Relaxed crystal structures

Ag2ZnSiS4 (Pc), relaxed in r2SCAN:
{"group": "Pn", "cell": {"a": 7.921, "b": 6.552, "c": 6.427, "beta": 90.43}, "sites": [["Ag", "2a", 0.75, 0.3205, 0.99], ["Ag", "2a", 0.5028, 0.8468, 0.9767], ["Zn", "2a", 0.2448, 0.3142, -0.0237], ["Si", "2a", -0.0022, 0.8162, -0.0263], ["S", "2a", 0.2216, 0.6597, 0.8787], ["S", "2a", 0.0101, 0.1267, 0.8716], ["S", "2a", 0.776, 0.6846, 0.8401], ["S", "2a", 0.9842, 0.8004, 0.3051]]}

Li2ZnSnS4 (Pc), relaxed in r2SCAN:
{"group": "Pn", "cell": {"a": 7.968, "b": 6.734, "c": 6.392, "beta": 90.04}, "sites": [["Li", "2a", 0.75, 0.3345, 0], ["Li", "2a", 0.4965, 0.8367, -0.0005], ["Zn", "2a", 0.2471, 0.3263, 0.0025], ["Sn", "2a", -0.0011, 0.8276, 0.0029], ["S", "2a", 0.2452, 0.6554, 0.8823], ["S", "2a", 0.0052, 0.1658, 0.8821], ["S", "2a", 0.7494, 0.673, 0.8693], ["S", "2a", 0.9929, 0.8201, 0.3799]]}

Li2ZnSnSe2S2 (Pc), relaxed in r2SCAN:
{"group": "Pn", "cell": {"a": 8.162, "b": 6.905, "c": 6.557, "beta": 89.54}, "sites": [["Li", "2a", 0.75, 0.321, 0], ["Li", "2a", 0.4953, 0.8545, 0.0277], ["Zn", "2a", 0.2463, 0.3164, 0.0083], ["Sn", "2a", -0.0015, 0.8303, 0.0199], ["Se", "2a", 0.252, 0.657, 0.8924], ["S", "2a", 0.0076, 0.1609, 0.8987], ["Se", "2a", 0.7422, 0.6744, 0.8841], ["S", "2a", 0.9906, 0.8196, 0.3896]]}

Li2ZnSnSe2S2 (P21), relaxed in r2SCAN:
{"group": "P2_1", "cell": {"a": 6.902, "b": 6.534, "c": 8.215, "beta": 90.28}, "sites": [["Li", "2a", 0.3239, 0.002, 0.5016], ["Li", "2a", 0.8558, 0.0288, 0.2576], ["Zn", "2a", 0.3187, 0.0029, -0.0015], ["Sn", "2a", 0.8328, 0.0208, 0.7536], ["Se", "2a", 0.6615, 0.8848, 0.0091], ["Se", "2a", 0.6776, 0.8918, 0.5015], ["S", "2a", 0.1643, 0.9001, 0.7614], ["S", "2a", 0.8182, 0.3919, 0.7607]]}

Li2Zn3SnS6 (P-421m), relaxed in r2SCAN:
{"group": "P-42_1m", "cell": {"a": 5.487, "c": 16.461}, "sites": [["Li", "2a", 0, 0, 0], ["Li", "2c", 0, 0.5, 0.1709], ["Zn", "2c", 0, 0.5, 0.502], ["Zn", "4d", 0, 0, 0.3398], ["Sn", "2c", 0, 0.5, 0.8338], ["S", "4e", 0.2469, 0.7469, 0.42], ["S", "4e", 0.2476, 0.7476, 0.088], ["S", "4e", 0.25, 0.75, 0.7396]]}

Li2CdZn2SnS6 (P-4), relaxed in r2SCAN:
{"group": "P-4", "cell": {"a": 5.602, "c": 16.574}, "sites": [["Li", "1a", 0, 0, 0], ["Li", "1c", 0.5, 0.5, 0], ["Li", "2g", 0, 0.5, 0.835], ["Sn", "2g", 0, 0.5, 0.1614], ["Cd", "2e", 0, 0, 0.3354], ["Zn", "2f", 0.5, 0.5, 0.3389], ["Zn", "2g", 0, 0.5, 0.4982], ["S", "4h", 0.2465, 0.2476, 0.085], ["S", "4h", 0.264, 0.7328, 0.2525], ["S", "4h", 0.2637, 0.2582, 0.4228]]}

Li2HgZn2SnS6 (P-4), relaxed in r2SCAN:
{"group": "P-4", "cell": {"a": 5.609, "c": 16.585}, "sites": [["Li", "1a", 0, 0, 0], ["Li", "1c", 0.5, 0.5, 0], ["Li", "2g", 0, 0.5, 0.8357], ["Sn", "2g", 0, 0.5, 0.1611], ["Hg", "2e", 0, 0, 0.3339], ["Zn", "2f", 0.5, 0.5, 0.3394], ["Zn", "2g", 0, 0.5, 0.4984], ["S", "4h", 0.2461, 0.2477, 0.0847], ["S", "4h", 0.2669, 0.7308, 0.2515], ["S", "4h", 0.2645, 0.2595, 0.4233]]}
